Relaxed structures: GaAs/Al0.4375Ga0.5625As on GaAs(110)

Each layer is strained to the substrate's lattice, and an alloy is one quasirandom cell.

A superlattice of the two layers (Al14As64Ga50), relaxed in r2SCAN:
128
Lattice="7.9917 0 0 0 11.302 0 0 0 31.99" pbc="T T T"
Ga 0 0.001 1
Ga 3.996 0.001 1
As 1.998 4.239 0.998
As 5.994 4.237 0.999
Ga 3.997 5.651 0.998
Ga 7.99 5.65 0.998
As 1.998 9.889 0.999
As 5.994 9.889 0.998
As -0.001 1.414 2.997
As 3.996 1.414 2.997
Ga 1.998 2.826 2.996
Ga 5.994 2.826 2.996
As 0 7.064 2.996
As 3.996 7.064 2.996
Ga 1.998 8.477 2.998
Ga 5.994 8.477 2.996
Ga 0 0 4.994
Ga 3.996 0 4.994
As 1.998 4.238 4.993
As 5.994 4.239 4.994
Ga 0 5.651 4.993
Ga 3.996 5.651 4.993
As 1.998 9.889 4.995
As 5.994 9.889 4.994
As 0 1.413 6.991
As 3.996 1.413 6.991
Ga 1.998 2.825 6.991
Ga 5.994 2.825 6.991
As 0 7.064 6.991
As 3.996 7.064 6.991
Ga 1.998 8.476 6.992
Ga 5.994 8.476 6.991
Ga 0 0 8.989
Ga 3.996 0 8.988
As 1.998 4.238 8.989
As 5.994 4.238 8.989
Ga 0 5.651 8.989
Ga 3.996 5.651 8.989
As 1.998 9.889 8.989
As 5.994 9.889 8.989
As 0 1.412 10.987
As 3.996 1.413 10.986
Ga 1.998 2.826 10.987
Ga 5.994 2.825 10.987
As 0 7.064 10.986
As 3.996 7.064 10.987
Ga 1.998 8.477 10.987
Ga 5.994 8.477 10.986
Ga 0 0.001 12.985
Ga 3.996 0.002 12.984
As 1.998 4.239 12.984
As 5.994 4.24 12.985
Ga 0 5.652 12.984
Ga 3.996 5.651 12.984
As 1.998 9.89 12.985
As 5.993 9.89 12.984
As 0 1.412 14.987
As 3.996 1.411 14.986
Ga 1.999 2.827 14.981
Ga 5.992 2.826 14.982
As -0.001 7.062 14.986
As 3.996 7.062 14.984
Ga 1.998 8.477 14.982
Ga 5.994 8.477 14.981
As 1.996 4.236 16.986
As 5.997 4.237 16.984
Ga 3.996 5.647 16.984
Al 0.001 5.652 16.986
As 1.998 9.889 16.987
As 5.994 9.887 16.986
Al 3.997 11.299 16.984
Al 7.99 11.299 16.984
As 0.002 1.412 18.983
As 3.994 1.411 18.984
Al 2 2.826 18.988
Ga 5.992 2.824 18.987
As 0.001 7.064 18.986
As 3.995 7.064 18.987
Al 1.998 8.475 18.986
Al 5.994 8.472 18.985
Ga 3.998 0.005 20.989
Ga 7.99 0.005 20.988
As 1.998 4.239 20.985
As 5.994 4.238 20.986
Ga -0.001 5.652 20.989
Ga 3.997 5.65 20.988
As 1.999 9.889 20.985
As 5.993 9.888 20.984
As 0 1.413 22.991
As 3.995 1.412 22.99
Ga 1.999 2.829 22.984
Ga 5.992 2.827 22.984
As 0.002 7.065 22.989
As 3.993 7.065 22.986
Al 1.996 8.482 22.987
Ga 5.993 8.476 22.984
As 1.995 4.236 24.989
As 5.997 4.236 24.987
Ga 3.997 5.647 24.986
Al 0 5.652 24.988
As 1.998 9.889 24.99
As 5.994 9.887 24.99
Al 3.997 11.3 24.989
Al 7.99 11.3 24.989
As 0.002 1.413 26.988
As 3.994 1.411 26.989
Al 2 2.827 26.991
Ga 5.992 2.824 26.991
As 0.001 7.063 26.989
As 3.995 7.064 26.99
Al 1.997 8.476 26.991
Al 5.994 8.472 26.989
Ga 3.998 0.004 28.994
Ga 7.99 0.004 28.993
As 1.998 4.238 28.989
As 5.994 4.237 28.989
Ga 3.997 5.65 28.992
Ga 7.99 5.651 28.994
As 1.999 9.889 28.99
As 5.993 9.887 28.988
As 0 1.414 30.991
As 3.996 1.414 30.992
Ga 1.998 2.828 30.989
Ga 5.993 2.826 30.989
As 0.002 7.066 30.991
As 3.994 7.066 30.989
Al 1.998 8.481 30.99
Ga 5.993 8.475 30.989
